Relaxed crystal structures

Gd2Co7 (R-3m), relaxed in r2SCAN:
{"group": "R-3m", "cell": {"a": 5.038, "c": 35.711}, "sites": [["Gd", "6c", 0, 0, 0.3505], ["Gd", "6c", 0, 0, 0.4482], ["Co", "3a", 0, 0, 0], ["Co", "6c", 0, 0, 0.115], ["Co", "6c", 0, 0, 0.2236], ["Co", "9d", 0.5, 0, 0.5], ["Co", "18h", 0.1729, 0.8271, 0.7253]]}
